Relaxed surfaces of Ta3C2 (P-3m1)

Miller indices refer to the conventional cell with roughly a = 3.1 Å, c = 30.2 Å. A slab's termination, or an adsorbate's site, needn't be the most stable one. Unless it was free, the lattice is the bulk crystal's, which may come from another functional.

A (0001) slab with H added as an adsorbate (C32HTa48), relaxed in r2SCAN with the first 40 atoms held:
81
Lattice="6.2521 0 0 -3.1261 5.4145 0 0 0 42.5442" pbc="T T F"
Ta 0 1.805 6.222
Ta 3.126 1.805 6.222
Ta -1.563 4.512 6.222
Ta 1.563 4.512 6.222
C 1.563 0.902 7.431
C 4.689 0.902 7.431
C 0 3.61 7.431
C 3.126 3.61 7.431
Ta 0 0 8.664
Ta 3.126 0 8.664
Ta -1.563 2.707 8.664
Ta 1.563 2.707 8.664
Ta 0 1.805 11.14
Ta 3.126 1.805 11.14
Ta -1.563 4.512 11.14
Ta 1.563 4.512 11.14
C 1.563 0.902 12.347
C 4.689 0.902 12.347
C 0 3.61 12.347
C 3.126 3.61 12.347
Ta 0 0 13.631
Ta 3.126 0 13.631
Ta -1.563 2.707 13.631
Ta 1.563 2.707 13.631
C 0 1.805 14.963
C 3.126 1.805 14.963
C -1.563 4.512 14.963
C 1.563 4.512 14.963
Ta 1.563 0.902 16.296
Ta 4.689 0.902 16.296
Ta 0 3.61 16.296
Ta 3.126 3.61 16.296
C 0 0 17.581
C 3.126 0 17.581
C -1.563 2.707 17.581
C 1.563 2.707 17.581
Ta 0 1.805 18.785
Ta 3.126 1.805 18.785
Ta -1.563 4.512 18.785
Ta 1.563 4.512 18.785
Ta 1.563 0.902 21.259
Ta 4.689 0.902 21.259
Ta 0 3.61 21.259
Ta 3.126 3.61 21.259
C 0 0 22.463
C 3.126 0 22.464
C -1.563 2.707 22.464
C 1.563 2.707 22.464
Ta 0 1.805 23.751
Ta 3.126 1.805 23.751
Ta -1.563 4.512 23.751
Ta 1.563 4.512 23.751
C 1.563 0.902 25.083
C 4.689 0.902 25.083
C 0 3.61 25.083
C 3.126 3.61 25.083
Ta 0 0 26.418
Ta 3.126 0 26.416
Ta -1.563 2.707 26.416
Ta 1.563 2.707 26.416
C 0 1.805 27.699
C 3.126 1.805 27.698
C -1.563 4.512 27.699
C 1.563 4.512 27.699
Ta 1.563 0.903 28.907
Ta 4.689 0.903 28.907
Ta 0 3.61 28.906
Ta 3.126 3.609 28.907
Ta 0 0 31.375
Ta 3.126 0.001 31.378
Ta 1.564 2.707 31.378
Ta 4.688 2.707 31.378
C 0 1.804 32.615
C 3.126 1.805 32.569
C -1.564 4.512 32.615
C 1.564 4.512 32.615
Ta 1.581 0.913 33.813
Ta 4.671 0.913 33.813
Ta 0 3.61 33.823
Ta 3.126 3.589 33.813
H 0 0 34.753

A (0001) slab with H added as an adsorbate (C32HTa48), relaxed in r2SCAN with the first 40 atoms held:
81
Lattice="6.2521 0 0 -3.1261 5.4145 0 0 0 42.5442" pbc="T T F"
Ta 0 1.805 6.222
Ta 3.126 1.805 6.222
Ta -1.563 4.512 6.222
Ta 1.563 4.512 6.222
C 1.563 0.902 7.431
C 4.689 0.902 7.431
C 0 3.61 7.431
C 3.126 3.61 7.431
Ta 0 0 8.664
Ta 3.126 0 8.664
Ta -1.563 2.707 8.664
Ta 1.563 2.707 8.664
Ta 0 1.805 11.14
Ta 3.126 1.805 11.14
Ta -1.563 4.512 11.14
Ta 1.563 4.512 11.14
C 1.563 0.902 12.347
C 4.689 0.902 12.347
C 0 3.61 12.347
C 3.126 3.61 12.347
Ta 0 0 13.631
Ta 3.126 0 13.631
Ta -1.563 2.707 13.631
Ta 1.563 2.707 13.631
C 0 1.805 14.963
C 3.126 1.805 14.963
C -1.563 4.512 14.963
C 1.563 4.512 14.963
Ta 1.563 0.902 16.296
Ta 4.689 0.902 16.296
Ta 0 3.61 16.296
Ta 3.126 3.61 16.296
C 0 0 17.581
C 3.126 0 17.581
C -1.563 2.707 17.581
C 1.563 2.707 17.581
Ta 0 1.805 18.785
Ta 3.126 1.805 18.785
Ta -1.563 4.512 18.785
Ta 1.563 4.512 18.785
Ta 1.563 0.902 21.259
Ta 4.689 0.902 21.259
Ta 0 3.61 21.259
Ta 3.126 3.61 21.258
C 0 0 22.462
C 3.126 0 22.462
C -1.563 2.707 22.462
C 1.563 2.707 22.462
Ta 3.126 1.805 23.749
Ta -1.563 4.512 23.749
Ta 1.563 4.512 23.749
Ta 0 1.805 23.75
C 1.563 0.902 25.081
C 4.689 0.902 25.081
C 0 3.61 25.081
C 3.126 3.61 25.081
Ta 3.126 0 26.41
Ta -1.564 2.708 26.414
Ta 1.564 2.708 26.414
Ta -3.126 5.414 26.414
C 0 1.805 27.695
C 3.126 1.804 27.696
C -1.562 4.512 27.696
C 1.562 4.512 27.696
Ta 1.563 0.902 28.904
Ta 4.689 0.902 28.904
Ta 0 3.61 28.904
Ta 3.126 3.61 28.904
Ta 3.126 0 31.375
Ta 1.571 2.712 31.369
Ta 4.682 2.712 31.369
Ta 3.126 5.406 31.369
C 0 1.805 32.556
C 3.126 1.808 32.612
C -1.566 4.51 32.612
C 1.566 4.51 32.612
Ta 1.553 0.908 33.824
Ta 4.699 0.908 33.824
Ta 0 3.598 33.824
Ta 3.126 3.61 33.808
H 0 1.805 34.914
